Relaxed structures: Fm-3m Cu(111) on Cmce Ba2PdF6(111)

14 cells of Cu(111) on 1 of Ba2PdF6(111), with [1-43] along [01-1]; the film is strained by +3.8% and −4.7% in the plane and +0.4% along its normal. The learned potential PET-MAD placed the film on the substrate, for up to three pairs of terminations. DFT then relaxed up to 6 Å on each side of the interface, with the rest of the substrate held and the rest of the film rigid, and the same atoms of each slab alone.

The interface (Ba20Cu84F60Pd10), relaxed in r2SCAN+rVV10:
174
Lattice="8.6838 0 0 2.1714 8.7971 0 0 0 48" pbc="T T F"
F 8.632 0.268 6.98
Ba 7.522 2.333 7.683
F 8.726 4.763 8.08
Ba 10.239 7.178 8.604
F 6.553 0.356 8.843
F 3.127 2.819 9.554
F 5.94 3.011 9.607
F 8.845 2.376 9.812
Pd 4.42 4.26 9.913
Pd 8.856 4.381 10.069
F 2.953 5.584 10.157
F 5.712 5.677 10.255
F 8.801 6.306 10.591
F 2.209 8.419 10.829
F 6.431 8.581 11.16
Ba 6.432 1.026 11.37
Ba 2.157 1.203 11.366
F 9.119 4.031 11.942
F 4.345 2.242 12.449
Ba 6.5 6.436 12.605
Ba 2.17 6.363 12.672
F 4.3 7.887 13.033
F 8.7 7.828 13.11
F 4.349 4.925 13.159
F 1.394 1.853 13.815
F 7.295 1.855 13.808
Pd 4.345 3.215 14.158
Pd 8.686 3.215 14.158
F 1.394 4.574 14.507
F 7.295 4.575 14.501
F 4.348 1.511 15.16
F 6.492 7.339 15.232
F 2.197 7.351 15.187
Ba 2.173 0.03 15.587
Ba 6.515 0.03 15.587
F 4.348 4.231 15.852
F 8.682 1.126 16.671
Ba 2.173 5.327 16.936
Ba 6.515 5.327 16.936
F 4.321 6.804 17.336
F 8.709 6.815 17.291
F 8.683 3.846 17.363
F 2.952 0.784 18.016
F 5.735 0.782 18.022
Pd 4.344 2.143 18.365
Pd 8.685 2.143 18.365
F 2.952 3.504 18.709
F 5.735 3.502 18.715
F 8.689 0.44 19.367
F 2.149 6.268 19.44
F 6.538 6.279 19.395
Ba 4.344 7.756 19.795
Ba 8.686 7.756 19.795
F 8.689 3.16 20.06
F 4.34 0.055 20.878
Ba 2.172 4.256 21.144
Ba 6.514 4.256 21.144
F 4.367 5.744 21.498
F 8.662 5.732 21.544
F 4.34 2.775 21.571
F 3.564 8.508 22.23
F 9.465 8.509 22.223
Pd 4.343 1.071 22.573
Pd 8.685 1.071 22.573
F 1.392 2.431 22.922
F 7.293 2.432 22.916
F 6.479 8.145 23.519
F 6.424 5.137 23.642
F 2.205 5.274 23.552
Ba 8.566 6.666 23.937
Ba 4.37 6.718 24.138
F 4.356 2.084 24.252
F 7.063 0.426 24.928
Ba 2.289 3.313 25.224
Ba 6.425 3.089 25.414
F 8.627 4.508 25.586
F 4.364 4.626 25.631
F 2.662 0.111 25.802
F 1.778 6.787 25.806
F 6.888 6.779 26.211
Pd 10.24 8.633 26.509
Pd 6.588 8.651 26.802
F 8.084 1.726 27.139
F 4.204 1.779 27.229
F 1.645 3.629 27.717
Ba 8.964 5.821 27.852
F 8.047 8.353 28.092
Ba 1.804 1.175 28.166
F 2.355 7.922 28.185
F 6.865 5.175 29.191
Cu 6.708 6.592 30.842
Cu 3.903 0.295 30.95
Cu 5.605 2.149 30.917
Cu 7.333 4.021 30.866
Cu 4.966 4.68 30.939
Cu 2.061 7.862 30.928
Cu 8.411 8.465 30.865
Cu 7.951 1.552 30.956
Cu 3.297 2.809 30.994
Cu 0.988 3.454 31
Cu 2.675 5.336 30.965
Cu 4.379 7.239 30.982
Cu 1.597 0.949 31.142
Cu 9.071 5.981 31.081
Cu 5.901 3.562 32.947
Cu 6.99 7.924 32.927
Cu 0.157 0.439 33.04
Cu 6.509 1.044 32.964
Cu 4.193 1.677 33.002
Cu 8.217 2.961 32.968
Cu 3.588 4.221 33.007
Cu 1.26 4.841 33.05
Cu 7.595 5.437 32.967
Cu 5.29 6.077 32.967
Cu 2.956 6.736 33.004
Cu 9.319 7.383 33.016
Cu 1.881 2.361 33.083
Cu 4.679 8.591 33.066
Cu 5.048 0.523 35.025
Cu 6.753 2.427 35.033
Cu 4.438 3.06 35.044
Cu 6.137 4.933 35.039
Cu 7.846 6.823 35.037
Cu 2.731 1.18 35.082
Cu 9.08 1.826 35.06
Cu 2.119 3.716 35.09
Cu 8.463 4.319 35.055
Cu 3.82 5.586 35.053
Cu 10.174 6.223 35.066
Cu 5.529 7.44 35.059
Cu 3.197 8.095 35.072
Cu 9.548 8.731 35.065
Cu 3.625 0.045 37.117
Cu 1.299 0.673 37.117
Cu 7.657 1.302 37.117
Cu 5.331 1.93 37.117
Cu 3.005 2.558 37.117
Cu 9.363 3.187 37.117
Cu 7.037 3.815 37.117
Cu 4.711 4.443 37.117
Cu 2.385 5.072 37.117
Cu 8.743 5.7 37.117
Cu 6.417 6.328 37.117
Cu 4.091 6.957 37.117
Cu 10.448 7.585 37.117
Cu 8.122 8.213 37.117
Cu 8.594 0.184 39.153
Cu 6.268 0.812 39.153
Cu 3.942 1.441 39.153
Cu 1.616 2.069 39.153
Cu 7.974 2.697 39.153
Cu 5.648 3.326 39.153
Cu 3.322 3.954 39.153
Cu 9.68 4.582 39.153
Cu 7.354 5.211 39.153
Cu 5.028 5.839 39.153
Cu 2.702 6.468 39.153
Cu 9.059 7.096 39.153
Cu 6.733 7.724 39.153
Cu 4.407 8.353 39.153
Cu 4.883 0.328 41.182
Cu 2.558 0.956 41.182
Cu 8.915 1.584 41.182
Cu 6.589 2.213 41.182
Cu 4.263 2.841 41.182
Cu 1.937 3.469 41.182
Cu 8.295 4.098 41.182
Cu 5.969 4.726 41.182
Cu 3.643 5.354 41.182
Cu 10.001 5.983 41.182
Cu 7.675 6.611 41.182
Cu 5.349 7.239 41.182
Cu 3.023 7.868 41.182
Cu 9.381 8.496 41.182

The strained slab of Fm-3m Cu(111) alone (Cu84), relaxed in r2SCAN+rVV10:
84
Lattice="8.6838 0 0 2.1714 8.7971 0 0 0 24" pbc="T T F"
Cu 3.921 0.321 6.863
Cu 1.595 0.95 6.863
Cu 7.953 1.578 6.863
Cu 5.627 2.206 6.862
Cu 3.301 2.835 6.863
Cu 0.975 3.463 6.863
Cu 7.333 4.091 6.863
Cu 5.007 4.72 6.863
Cu 2.681 5.348 6.863
Cu 9.039 5.976 6.863
Cu 6.713 6.604 6.863
Cu 4.387 7.233 6.864
Cu 2.061 7.862 6.863
Cu 8.418 8.489 6.863
Cu 0.19 0.461 8.906
Cu 6.548 1.089 8.905
Cu 4.222 1.718 8.905
Cu 1.896 2.346 8.906
Cu 8.254 2.974 8.906
Cu 5.928 3.602 8.905
Cu 3.602 4.231 8.906
Cu 1.276 4.86 8.906
Cu 7.633 5.488 8.906
Cu 5.307 6.116 8.905
Cu 2.981 6.745 8.906
Cu 9.339 7.373 8.906
Cu 7.013 8.001 8.905
Cu 4.687 8.63 8.906
Cu 5.113 0.584 10.96
Cu 2.787 1.213 10.961
Cu 0.461 1.841 10.961
Cu 6.819 2.47 10.961
Cu 4.493 3.098 10.96
Cu 2.167 3.727 10.961
Cu 8.525 4.355 10.961
Cu 6.199 4.983 10.96
Cu 3.873 5.612 10.961
Cu 1.547 6.24 10.961
Cu 7.905 6.868 10.961
Cu 5.579 7.496 10.961
Cu 3.253 8.125 10.961
Cu 9.611 8.753 10.961
Cu 3.707 0.085 13.02
Cu 1.381 0.713 13.02
Cu 7.738 1.341 13.02
Cu 5.412 1.97 13.02
Cu 3.086 2.598 13.02
Cu 9.444 3.226 13.02
Cu 7.118 3.855 13.02
Cu 4.792 4.483 13.02
Cu 2.466 5.111 13.02
Cu 8.824 5.74 13.02
Cu 6.498 6.368 13.02
Cu 4.172 6.997 13.02
Cu 10.53 7.625 13.02
Cu 8.204 8.253 13.02
Cu 8.675 0.224 15.055
Cu 6.349 0.852 15.055
Cu 4.023 1.48 15.055
Cu 1.697 2.109 15.055
Cu 8.055 2.737 15.055
Cu 5.729 3.365 15.055
Cu 3.403 3.994 15.055
Cu 9.761 4.622 15.055
Cu 7.435 5.25 15.055
Cu 5.109 5.879 15.055
Cu 2.783 6.507 15.055
Cu 9.141 7.136 15.055
Cu 6.815 7.764 15.055
Cu 4.489 8.392 15.055
Cu 4.965 0.367 17.085
Cu 2.639 0.996 17.085
Cu 8.997 1.624 17.085
Cu 6.671 2.252 17.085
Cu 4.345 2.881 17.085
Cu 2.019 3.509 17.085
Cu 8.377 4.137 17.085
Cu 6.051 4.766 17.085
Cu 3.725 5.394 17.085
Cu 10.082 6.023 17.085
Cu 7.756 6.651 17.085
Cu 5.431 7.279 17.085
Cu 3.105 7.908 17.085
Cu 9.462 8.536 17.085
